Relaxed point defects in Sr2PI (R-3m)

Each is one defect in a periodic cell, named by the atoms that it adds and removes. Nearby atoms may have rearranged, and its site needn't be the most stable one. Unless it was free, the lattice is the bulk crystal's, which may come from another functional.

Na in place of one Sr atom (I12NaP12Sr23, charge -1), relaxed in r2SCAN:
48
Lattice="-9.0609 2.6157 -7.8349 -2.2652 -9.1548 -7.8349 -11.3261 1.3078 7.8349" pbc="T T T"
P -11.324 -3.884 -11.796
Na -11.327 -6.542 -10.485
Sr -6.838 -6.552 -10.231
Sr -13.56 -2.646 -10.227
Sr -9.09 -2.646 -10.228
I -18.125 -5.23 -7.838
I -13.617 -5.219 -7.799
I -9.03 -5.22 -7.799
I -15.86 -1.312 -7.834
I -11.323 -1.31 -7.832
I -6.797 -1.31 -7.839
I -9.067 2.608 -7.834
Sr -4.504 -7.864 -5.397
Sr -9.066 -7.846 -5.443
Sr -20.42 -3.944 -5.403
Sr -15.859 -3.937 -5.434
Sr -11.324 -3.93 -5.445
Sr -6.803 -3.93 -5.427
Sr -13.602 -0.01 -5.438
Sr -9.066 0.03 -5.397
P -11.369 1.284 -3.96
P -6.761 1.284 -3.963
P -15.851 -6.544 -3.901
P -11.324 -6.538 -3.903
P -6.797 -6.545 -3.904
P -18.126 -2.617 -3.912
P -13.592 -2.626 -3.904
P -9.065 -2.617 -3.905
P -4.534 -2.618 -3.895
P -15.861 1.307 -3.903
Sr -13.591 -5.23 -2.383
Sr -9.053 -5.229 -2.387
Sr -15.861 -1.314 -2.394
Sr -11.313 -1.271 -2.398
Sr -6.807 -1.269 -2.391
Sr -2.266 -1.309 -2.388
Sr -18.115 2.614 -2.385
Sr -13.551 2.607 -2.394
I -15.857 -3.926 -0.004
I -11.324 -3.928 -0.004
I -13.591 0 0.003
I -9.068 -0.022 0.031
I -4.531 0 0.005
Sr -13.598 -2.615 2.399
Sr -9.071 -2.608 2.398
Sr -15.858 1.3 2.398
Sr -11.316 1.311 2.394
P -11.326 -1.303 3.935

Na in place of one Sr atom (I12NaP12Sr23, charge +1), loosely relaxed in r2SCAN:
48
Lattice="-9.0609 2.6157 -7.8349 -2.2652 -9.1548 -7.8349 -11.3261 1.3078 7.8349" pbc="T T T"
Sr -13.478 -5.383 -13.224
P -9.619 -6.94 -11.65
P -10.847 -4.818 -11.656
Sr -6.899 -6.396 -10.238
Sr -8.981 -2.777 -10.231
Sr -13.611 -2.682 -10.134
Na -11.843 -6.83 -9.949
I -18.032 -5.306 -7.901
I -11.307 -1.356 -7.887
I -13.616 -5.25 -7.79
I -6.782 -1.25 -7.778
I -8.979 -5.189 -7.741
Sr -20.075 -3.739 -5.824
Sr -9.033 -7.834 -5.458
Sr -11.292 -3.913 -5.458
Sr -6.776 -3.923 -5.465
Sr -13.652 -0.043 -5.482
Sr -15.793 -3.95 -5.446
Sr -9.123 0.175 -5.375
P -18.01 -2.554 -3.989
P -11.485 1.211 -3.963
P -15.953 -6.559 -3.901
P -11.317 -6.54 -3.907
P -6.689 -6.533 -3.919
P -13.573 -2.652 -3.925
P -4.521 -2.626 -3.888
P -8.991 -2.536 -3.917
P -15.873 1.33 -3.925
Sr -9.026 -5.222 -2.451
Sr -13.608 -5.236 -2.4
Sr -15.807 -1.288 -2.409
Sr -11.333 -1.305 -2.431
Sr -18.127 2.595 -2.398
Sr -13.589 2.596 -2.43
Sr -6.846 -1.338 -2.286
Sr -2.262 -1.314 -2.337
I -13.574 -7.841 -0.058
I -6.817 -3.953 -0.052
I -11.337 -3.816 -0.072
I -4.562 0.033 -0.053
I -15.795 -3.948 0.047
I -13.569 -0.005 0.037
I -9.079 -0.02 0.04
Sr -13.567 -2.553 2.335
Sr -15.762 1.265 2.323
Sr -9.044 -2.553 2.386
Sr -11.325 1.299 2.433
P -11.382 -1.39 3.936

Na in place of one Sr atom (I12NaP12Sr23, charge +3), relaxed in r2SCAN:
48
Lattice="-9.0609 2.6157 -7.8349 -2.2652 -9.1548 -7.8349 -11.3261 1.3078 7.8349" pbc="T T T"
P -11.296 -6.535 -11.911
P -11.343 -4.27 -11.698
Sr -13.607 -2.735 -10.215
Sr -8.998 -2.723 -10.171
Sr -6.545 -6.436 -10.068
Na -11.47 -6.523 -9.252
I -11.333 -1.355 -7.868
I -18.135 -5.315 -7.771
I -8.962 -5.26 -7.832
I -15.823 -1.412 -7.818
I -13.693 -5.212 -7.734
Sr -9.145 -0.009 -5.651
Sr -4.567 -7.827 -5.611
Sr -20.378 -3.849 -5.627
Sr -9.038 -7.875 -5.47
Sr -11.289 -3.932 -5.469
Sr -6.76 -3.942 -5.498
Sr -13.572 0 -5.499
Sr -15.815 -3.948 -5.422
P -11.289 -6.556 -3.953
P -6.762 -6.551 -3.962
P -8.972 -2.527 -3.982
P -15.888 -6.579 -3.908
P -18.143 -2.721 -3.922
P -4.486 -2.666 -3.923
P -13.496 -2.551 -3.931
P -15.755 1.289 -3.927
P -11.014 1.531 -3.842
Sr -9.042 -5.257 -2.445
Sr -13.51 -5.222 -2.438
Sr -2.206 -1.367 -2.374
Sr -15.78 -1.298 -2.419
Sr -11.185 -1.291 -2.397
Sr -18.072 2.584 -2.421
Sr -13.547 2.674 -2.382
Sr -6.754 -1.608 -2.262
I -13.425 -0.079 -0.06
I -4.564 -0.015 -0.104
I -15.744 -3.866 -0.013
I -11.276 -3.926 -0.025
I -8.97 -0.122 0.015
I -18.049 0.049 0.051
Sr -15.504 1.082 2.207
Sr -13.527 -2.708 2.381
Sr -9.012 -2.658 2.411
Sr -11.261 1.241 2.412
P -11.314 -1.433 3.931
I -11.304 1.314 7.673

Na in place of one Sr atom (I12NaP12Sr23, atomic moments summing to 0.5 μB), relaxed in r2SCAN:
48
Lattice="-9.0609 2.6157 -7.8349 -2.2652 -9.1548 -7.8349 -11.3261 1.3078 7.8349" pbc="T T T"
I -11.318 -6.538 -15.656
P -11.31 -3.902 -11.779
Na -11.407 -6.605 -10.367
Sr -6.793 -6.52 -10.202
Sr -13.608 -2.661 -10.183
Sr -9.04 -2.63 -10.202
I -18.115 -5.233 -7.84
I -13.605 -5.235 -7.814
I -9.036 -5.225 -7.82
I -15.865 -1.32 -7.832
I -11.325 -1.318 -7.845
Sr -20.349 -3.907 -5.469
Sr -4.534 -7.885 -5.425
Sr -9.063 -7.85 -5.444
Sr -15.842 -3.935 -5.437
Sr -11.322 -3.935 -5.443
Sr -6.817 -3.945 -5.442
Sr -13.597 -0.012 -5.437
Sr -9.094 0.004 -5.426
P -11.351 1.288 -3.957
P -15.863 -6.548 -3.906
P -11.324 -6.545 -3.906
P -6.786 -6.547 -3.908
P -18.119 -2.618 -3.917
P -13.586 -2.628 -3.906
P -9.054 -2.614 -3.909
P -4.532 -2.622 -3.911
P -15.856 1.306 -3.906
P -6.765 1.299 -3.944
Sr -13.584 -5.232 -2.389
Sr -9.057 -5.236 -2.4
Sr -15.847 -1.311 -2.398
Sr -11.312 -1.278 -2.404
Sr -2.251 -1.307 -2.377
Sr -18.112 2.614 -2.391
Sr -13.553 2.602 -2.402
Sr -6.839 -1.313 -2.344
I -15.836 -3.921 0.013
I -11.32 -3.924 -0.006
I -18.109 0.011 0.014
I -13.585 0 0.004
I -9.066 -0.013 0.019
I -4.532 -0.005 -0.009
Sr -13.56 -2.595 2.363
Sr -9.057 -2.604 2.395
Sr -15.818 1.314 2.361
Sr -11.309 1.31 2.393
P -11.329 -1.316 3.929

Na in place of one Sr atom (I12NaP12Sr23, charge +2, atomic moments summing to 0.2 μB), relaxed in r2SCAN:
48
Lattice="-9.0609 2.6157 -7.8349 -2.2652 -9.1548 -7.8349 -11.3261 1.3078 7.8349" pbc="T T T"
P -11.392 -6.492 -11.833
P -11.384 -4.212 -11.73
Sr -6.632 -6.54 -10.183
Sr -13.605 -2.706 -10.208
Sr -9.005 -2.728 -10.193
Na -11.45 -6.546 -9.201
I -18.099 -5.278 -7.833
I -8.954 -5.261 -7.83
I -15.799 -1.353 -7.837
I -11.272 -1.325 -7.833
I -13.679 -5.198 -7.738
Sr -4.584 -7.819 -5.626
Sr -9.031 -7.875 -5.467
Sr -20.367 -4.018 -5.535
Sr -11.272 -3.915 -5.46
Sr -6.756 -3.938 -5.494
Sr -13.531 0.016 -5.486
Sr -8.981 0.057 -5.541
Sr -15.805 -3.943 -5.426
P -11.281 -6.559 -3.96
P -6.763 -6.543 -3.961
P -8.975 -2.536 -3.962
P -15.824 -6.583 -3.917
P -18.135 -2.725 -3.927
P -4.461 -2.695 -3.932
P -13.494 -2.554 -3.925
P -15.762 1.279 -3.937
P -11.106 1.524 -3.868
Sr -13.506 -5.228 -2.433
Sr -9.032 -5.243 -2.436
Sr -6.709 -1.479 -2.364
Sr -2.191 -1.378 -2.396
Sr -15.794 -1.312 -2.419
Sr -11.198 -1.29 -2.386
Sr -18.07 2.574 -2.429
Sr -13.567 2.677 -2.379
I -15.785 -3.901 -0.051
I -4.541 -0.03 -0.089
I -11.277 -3.977 -0.002
I -13.486 -0.062 -0.038
I -8.977 -0.136 0.024
I -18.051 -0.002 -0.009
Sr -15.636 1.167 2.3
Sr -13.536 -2.717 2.356
Sr -9.011 -2.685 2.398
Sr -11.27 1.235 2.399
P -11.304 -1.439 3.911
I -11.281 1.298 7.692
